Relaxed surfaces of InSbO4 (P2/c)

Miller indices refer to the conventional cell with roughly a = 4.8 Å, b = 5.8 Å, c = 5.2 Å, beta = 91.5°. A slab's termination, or an adsorbate's site, needn't be the most stable one. Unless it was free, the lattice is the bulk crystal's, which may come from another functional.

A (11-1) slab (8 In, 32 O and 8 Sb atoms), relaxed in r2SCAN+rVV10:
48
Lattice="6.9107 0 0 -3.1563 6.7886 0 0 0 25.8595" pbc="T T F"
O 4.813 3.479 7.221
O 0.714 3.449 7.343
O 2.97 1.25 7.53
O 5.853 0.828 8.101
In 1.005 1.48 8.073
Sb -0.659 4.515 8.145
O -2.013 5.961 8.162
Sb 4.358 2.082 8.506
In 2.866 5.493 8.625
O 0.753 5.591 8.991
O 2.981 3.47 9.31
O -1.157 3.262 9.581
O 1.123 1.528 10.234
O 3.905 1.397 10.386
O 3.004 6.14 10.665
Sb 2.53 2.735 11.11
In 0.926 6.18 11.133
O -1.136 5.708 11.258
O 1.131 4.019 11.471
Sb 0.651 0.211 11.673
In -0.925 3.538 11.667
O 3.917 3.591 12.129
O 6.155 1.518 12.384
O 2.044 1.405 12.566
O 1.112 6.375 13.293
O 3.912 6.261 13.476
O -0.76 4.188 13.731
Sb 5.662 0.779 14.187
In 4.081 4.241 14.192
O 2.025 3.761 14.389
O 4.293 2.071 14.602
In 2.23 1.6 14.726
Sb 0.626 5.044 14.75
O 0.152 1.64 15.195
O -0.749 6.383 15.474
O 2.033 6.251 15.625
O 4.313 4.517 16.278
O 0.175 4.31 16.549
O 2.403 2.189 16.869
In 0.291 2.287 17.234
Sb -1.202 5.698 17.354
O 5.169 1.819 17.698
Sb 3.816 3.265 17.714
O 0.46 0.163 17.759
In 2.151 6.3 17.787
O 0.187 6.529 18.329
O 2.442 4.33 18.516
O -1.657 4.3 18.638

A (010) slab (4 In, 16 O and 4 Sb atoms), relaxed in r2SCAN+rVV10:
24
Lattice="4.8043 0 0 -0.2643 5.2101 0 0 0 24.4768" pbc="T T F"
O 1.104 2.928 7.126
O 3.304 4.887 7.126
In -0.066 1.303 7.64
Sb 2.204 3.908 8.373
O 1.314 0.286 8.829
O 3.359 2.319 8.829
O 1.208 2.919 9.925
O 3.2 4.896 9.925
Sb 2.336 1.303 10.318
In -0.198 3.908 11.236
O 1.132 0.494 11.576
O 3.54 2.111 11.576
O 1 3.099 12.901
O 3.408 4.716 12.901
In -0.066 1.303 13.241
Sb 2.204 3.908 14.159
O 1.34 0.314 14.551
O 3.332 2.291 14.551
O 1.181 2.891 15.648
O 3.226 4.924 15.648
Sb 2.336 1.303 16.104
In -0.198 3.908 16.837
O 1.236 0.323 17.351
O 3.437 2.282 17.351

A (10-1) slab (6 In, 24 O and 6 Sb atoms), relaxed in r2SCAN+rVV10:
36
Lattice="5.7416 0 0 0 6.9107 0 0 0 24.1463" pbc="T T F"
O 5.009 5.655 7
O 2.425 5.868 7.507
O 2.407 3.023 7.563
In 4.705 0.688 7.691
O 5.086 2.82 7.67
Sb 3.764 4.343 7.69
O 0.689 0.734 8.89
In 1.038 2.812 9.159
O 3.403 0.776 9.294
Sb 1.946 6.242 9.354
O 3.49 4.857 9.584
O 0.658 4.839 9.681
O 5.095 2.588 10.702
O 2.279 2.617 11.037
Sb 3.795 1.245 11.196
In 4.827 4.622 11.211
O 2.264 6.762 11.273
O 5.047 6.732 11.517
O 0.694 4.532 12.629
Sb 1.947 3.107 12.95
O 3.478 4.501 12.873
In 0.914 6.641 12.936
O 3.462 1.736 13.109
O 0.647 1.765 13.444
O 5.083 6.424 14.465
O 2.251 6.406 14.562
Sb 3.795 5.022 14.793
O 2.339 3.577 14.852
In 4.704 1.54 14.987
O 5.053 3.619 15.256
Sb 1.977 0.009 16.456
O 0.656 1.532 16.477
In 1.037 3.664 16.455
O 3.334 1.329 16.583
O 3.317 5.395 16.639
O 0.733 5.608 17.147

A (010) slab (6 In, 24 O and 6 Sb atoms), relaxed in r2SCAN+rVV10 with the first 18 atoms held:
36
Lattice="4.8043 0 0 -0.2643 5.2101 0 0 0 30.2184" pbc="T T F"
In -0.198 3.908 11.256
O 1.136 0.497 11.565
O 3.537 2.108 11.565
O 1.004 3.102 12.912
O 3.404 4.713 12.912
In -0.066 1.303 13.221
Sb 2.204 3.908 14.18
O 1.335 0.327 14.542
O 3.337 2.278 14.542
O 1.203 2.932 15.677
O 3.205 4.884 15.677
Sb 2.336 1.303 16.039
In -0.198 3.908 16.998
O 1.136 0.497 17.307
O 3.537 2.108 17.307
O 1.004 3.102 18.653
O 3.404 4.713 18.653
In -0.066 1.303 18.962
O 1.103 2.93 7.122
O 3.305 4.886 7.122
In -0.066 1.303 7.631
Sb 2.204 3.908 8.371
O 1.315 0.288 8.82
O 3.357 2.317 8.82
O 1.207 2.922 9.925
O 3.201 4.893 9.925
Sb 2.336 1.303 10.305
Sb 2.204 3.908 19.913
O 1.339 0.317 20.293
O 3.334 2.288 20.293
O 1.183 2.893 21.398
O 3.225 4.922 21.398
Sb 2.336 1.303 21.848
In -0.198 3.908 22.588
O 1.235 0.325 23.096
O 3.437 2.281 23.096
